Relaxed point defects in Bi2Ti4O11 (C2/c)

Each is one defect in a periodic cell, named by the atoms that it adds and removes. Nearby atoms may have rearranged, and its site needn't be the most stable one. Unless it was free, the lattice is the bulk crystal's, which may come from another functional.

Bi in place of one Ti atom (Bi13O66Ti23, charge +1), loosely relaxed in r2SCAN:
102
Lattice="7.3363 -5.7069 0.0081 7.3363 5.7069 0.0081 -0.8034 0 14.9788" pbc="T T T"
Ti 9.501 -0.882 0.216
Bi 2.173 0.964 0.221
Ti 9.499 2.809 0.221
O 9.346 0.96 0.548
O 9.335 -2.747 0.611
O 1.988 -1.036 0.589
O 6.505 -2.832 1.126
O 6.55 0.942 1.115
O 6.504 4.732 1.131
O 3.908 -2.832 1.262
O 11.241 -0.859 1.257
O 3.989 0.983 1.284
O 8.335 -4.75 1.998
O 8.413 -0.929 1.977
O 8.406 2.835 1.975
Ti 7.971 -2.784 2.189
Ti 8.036 0.945 2.188
Ti 7.977 4.678 2.188
Bi 4.557 -1.216 2.721
Bi 11.901 0.72 2.723
Bi 4.576 2.661 2.795
O 9.828 -2.888 3.399
O 2.495 -0.975 3.372
O 9.835 0.929 3.384
O 7.086 -2.718 3.78
O 7.103 1.031 3.769
O 7.094 4.793 3.78
O 4.398 -2.884 4.17
O 11.727 -0.994 4.163
O 4.405 0.933 4.178
Bi 9.674 -1.178 4.848
Bi 2.346 0.719 4.814
Bi 9.683 2.633 4.84
Ti 6.233 -2.849 5.431
Ti 6.244 0.952 5.417
Ti 6.24 4.758 5.431
O 5.847 -4.747 5.558
O 5.847 -0.936 5.59
O 5.839 2.86 5.575
O 3.032 -0.9 6.248
O 10.36 0.992 6.244
O 10.367 -2.802 6.256
O 7.758 -2.85 6.389
O 7.758 0.958 6.393
O 7.756 4.756 6.398
O 4.898 -2.836 6.99
O 12.237 -0.936 6.998
O 4.908 0.971 7.014
Ti 4.772 -0.91 7.247
Ti 12.108 0.985 7.242
Ti 4.769 2.887 7.247
Ti 1.728 -0.976 7.747
Ti 9.059 -2.883 7.755
Ti 9.059 0.926 7.758
O 8.924 -0.958 8
O 1.606 0.942 7.984
O 8.925 2.843 8
O 6.105 -4.754 8.543
O 6.064 -0.96 8.63
O 6.066 2.866 8.626
O 3.469 -1.006 8.749
O 10.816 0.911 8.751
O 3.467 2.824 8.751
O 7.993 -2.86 9.427
O 7.99 0.948 9.433
O 8.003 4.753 9.436
Ti 7.586 -4.753 9.576
Ti 7.597 -0.951 9.587
Ti 7.594 2.859 9.585
Bi 4.2 -2.597 10.146
Bi 11.523 -0.717 10.152
Bi 4.181 1.201 10.156
O 9.465 -0.906 10.821
O 2.104 0.992 10.81
O 9.475 2.895 10.827
O 6.63 -4.854 11.148
O 6.769 -1.056 11.241
O 6.771 2.783 11.242
O 4.051 -0.91 11.593
O 11.345 0.969 11.633
O 4.045 2.884 11.605
Bi 9.316 -2.593 12.24
Bi 1.973 -0.723 12.187
Bi 9.273 1.202 12.235
Ti 5.772 -4.758 12.794
Ti 5.873 -0.972 12.854
Ti 5.875 2.877 12.858
O 5.461 -2.863 13.029
O 5.518 0.942 13.037
O 5.466 4.746 13.038
O 7.434 -4.768 13.607
O 2.765 0.908 13.631
O 9.994 -1.01 13.74
O 9.995 2.754 13.745
O 7.382 -0.955 13.868
O 7.387 2.842 13.868
O 4.551 -0.97 14.456
O 11.931 0.937 14.476
O 4.561 2.843 14.461
Ti 4.417 -2.877 14.742
Ti 4.551 0.928 14.721
Ti 11.755 -0.98 14.76

Bi in place of one Ti atom (Bi13O66Ti23, charge -1), loosely relaxed in r2SCAN:
102
Lattice="7.3363 -5.7069 0.0081 7.3363 5.7069 0.0081 -0.8034 0 14.9788" pbc="T T T"
Bi 1.92 0.998 0.165
Ti 9.59 -0.898 0.308
Ti 9.579 2.827 0.266
O 9.34 0.942 0.569
O 2.186 -1.099 0.741
O 6.849 -3.072 0.912
O 9.807 -2.684 0.988
O 6.769 4.921 0.969
O 6.529 0.92 1.155
O 4.085 -2.965 1.274
O 11.411 -0.687 1.261
O 3.954 0.842 1.272
O 8.394 -0.933 1.998
O 8.408 2.807 2.024
Ti 8.013 0.939 2.186
Ti 8.047 4.667 2.245
Ti 8.02 -2.801 2.297
O 1.092 0.947 2.549
Bi 4.283 2.792 2.512
Bi 4.526 -0.964 2.741
Bi 11.953 0.899 2.853
O 9.854 0.948 3.415
O 2.467 -1.046 3.46
O 9.704 -2.791 3.584
O 6.874 -2.595 3.673
O 6.969 4.545 3.715
O 7.099 0.924 3.805
O 4.292 0.951 4.049
O 4.341 -2.829 4.201
O 11.685 -0.975 4.179
Bi 2.193 0.882 4.679
Bi 9.677 -0.963 4.931
Bi 9.641 2.766 4.856
Ti 6.163 -2.821 5.403
Ti 6.214 0.959 5.407
Ti 6.167 4.712 5.374
O 13.148 0.954 5.455
O 5.779 -0.916 5.592
O 5.804 2.827 5.624
O 10.328 1.007 6.247
O 7.747 -2.859 6.281
O 10.346 -2.754 6.277
O 3.004 -1.023 6.256
O 7.719 4.747 6.327
O 7.698 0.936 6.436
O 4.914 -2.84 6.977
O 12.206 -0.951 6.97
O 4.825 0.956 7.024
Ti 12.109 0.971 7.215
Ti 4.71 -0.916 7.263
Ti 4.713 2.873 7.268
Ti 9.027 -2.881 7.701
Ti 1.69 -0.967 7.674
Ti 9.042 0.94 7.757
O 1.612 0.931 7.922
O 8.889 -0.964 7.981
O 8.88 2.83 7.99
O 6.218 -4.776 8.297
O 6.022 -0.952 8.677
O 10.848 0.894 8.727
O 6.016 2.843 8.68
O 3.424 -1.015 8.76
O 3.408 2.816 8.754
O 7.934 -2.872 9.378
O 7.998 0.939 9.437
O 7.965 4.739 9.391
Ti 7.559 -4.768 9.523
Ti 7.586 -0.961 9.595
Ti 7.581 2.861 9.591
Bi 4.19 -2.549 10.211
Bi 11.518 -0.693 10.161
Bi 4.142 1.187 10.153
O 6.323 -4.925 10.847
O 9.458 -0.949 10.821
O 2.035 0.985 10.776
O 9.46 2.896 10.825
O 6.829 -1.008 11.292
O 6.813 2.72 11.285
O 4.082 -0.846 11.606
O 11.266 0.964 11.61
O 4.075 2.814 11.649
Bi 9.358 -2.573 12.304
Bi 1.966 -0.637 12.253
Bi 9.246 1.247 12.261
Ti 5.77 -4.763 12.664
O 5.474 -2.864 12.933
Ti 5.955 -0.992 12.925
Ti 5.923 2.836 12.906
O 5.479 4.707 12.982
O 7.51 -4.812 13.079
O 5.626 0.908 13.154
O 2.789 0.9 13.642
O 10.052 -1.014 13.78
O 10.044 2.718 13.769
O 7.441 2.911 13.917
O 7.463 -1.181 13.969
O 12.004 0.928 14.345
O 4.629 -1.027 14.511
O 4.608 2.84 14.553
Ti 4.511 -2.918 14.778
Ti 11.862 -0.932 14.76
Ti 4.467 0.906 14.77
